Relaxed structures: Ni(111) on SiO2(100) (rutile structure)

The metal film is strained to fit the substrate, and the learned potential PET-MAD placed it. DFT then relaxed the substrate's upper half and the film's two nearest planes, with the rest of the film rigid.

The substrate's slab alone (40 O and 20 Si atoms), relaxed in r2SCAN+rVV10:
60
Lattice="-4.1754 -5.3358 0 8.3508 -2.6679 0 0 0 27.0689" pbc="T T F"
O 0.577 -6.671 5.5
O 4.752 -6.671 5.5
O 0.577 -4.003 5.5
O 4.752 -4.003 5.5
O 0.577 -1.336 5.5
Si -4.075 -5.337 6.406
Si 0.1 -5.337 6.406
Si 4.275 -5.337 6.406
Si 0.1 -2.669 6.406
Si 4.276 -2.669 6.406
O 3.252 -6.67 7.15
O -0.924 -4.002 7.15
O 3.252 -4.002 7.15
O -0.924 -1.335 7.15
O 3.252 -1.335 7.15
O -2.939 -5.336 7.694
O 1.236 -5.336 7.694
O 5.412 -5.336 7.694
O 1.236 -2.669 7.694
O 5.412 -2.668 7.694
Si 2.095 -6.67 8.477
Si -2.08 -4.002 8.477
Si 2.095 -4.002 8.477
Si 6.271 -4.002 8.477
Si 2.095 -1.334 8.477
O -1.277 -5.336 9.29
O 2.899 -5.336 9.29
O -1.277 -2.668 9.29
O 2.899 -2.668 9.29
O 7.074 -2.668 9.29
O 0.814 -6.67 9.773
O 4.99 -6.67 9.773
O 0.814 -4.002 9.773
O 4.99 -4.002 9.773
O 0.814 -1.334 9.773
Si -4.17 -5.336 10.579
Si 0.006 -5.336 10.579
Si 4.181 -5.336 10.579
Si 0.006 -2.668 10.579
Si 4.181 -2.668 10.579
O 3.317 -6.67 11.358
O -0.858 -4.002 11.358
O 3.317 -4.002 11.358
O -0.858 -1.334 11.358
O 3.317 -1.334 11.358
O -3.018 -5.336 11.911
O 1.158 -5.336 11.911
O 5.333 -5.336 11.911
O 1.158 -2.668 11.911
O 5.333 -2.668 11.911
Si 2.184 -6.67 12.65
Si -1.991 -4.002 12.65
Si 2.184 -4.002 12.65
Si 6.36 -4.002 12.65
Si 2.184 -1.334 12.65
O -1.511 -5.336 13.554
O 2.665 -5.336 13.554
O -1.511 -2.668 13.554
O 2.665 -2.668 13.554
O 6.84 -2.668 13.554

The strained film alone (40 Ni atoms), relaxed in r2SCAN+rVV10:
40
Lattice="-4.1754 -5.3358 0 8.3508 -2.6679 0 0 0 27.0689" pbc="T T F"
Ni 3.73 -6.542 15.904
Ni -0.445 -5.209 15.904
Ni 2.06 -4.675 15.904
Ni 4.565 -4.141 15.904
Ni 7.07 -3.608 15.904
Ni -2.115 -3.341 15.904
Ni 0.39 -2.807 15.904
Ni 2.895 -2.274 15.904
Ni 5.4 -1.74 15.904
Ni 1.225 -0.406 15.904
Ni 2.626 -7.505 17.845
Ni -1.55 -6.171 17.845
Ni 0.956 -5.638 17.845
Ni 3.461 -5.104 17.845
Ni 5.966 -4.57 17.845
Ni -3.22 -4.304 17.845
Ni -0.714 -3.77 17.845
Ni 1.791 -3.236 17.845
Ni 4.296 -2.703 17.845
Ni 0.121 -1.369 17.845
Ni 4.027 -7.938 19.795
Ni -0.148 -6.604 19.795
Ni 2.357 -6.07 19.795
Ni 4.862 -5.537 19.795
Ni -1.819 -4.736 19.795
Ni 0.687 -4.203 19.795
Ni 3.192 -3.669 19.795
Ni 5.697 -3.135 19.795
Ni -0.984 -2.335 19.795
Ni 1.522 -1.802 19.795
Ni 1.243 -7.048 21.797
Ni 3.749 -6.515 21.797
Ni -2.932 -5.714 21.797
Ni -0.427 -5.181 21.797
Ni 2.078 -4.647 21.797
Ni 4.584 -4.114 21.797
Ni 7.089 -3.58 21.797
Ni -2.097 -3.313 21.797
Ni 0.408 -2.78 21.797
Ni 2.914 -2.246 21.797
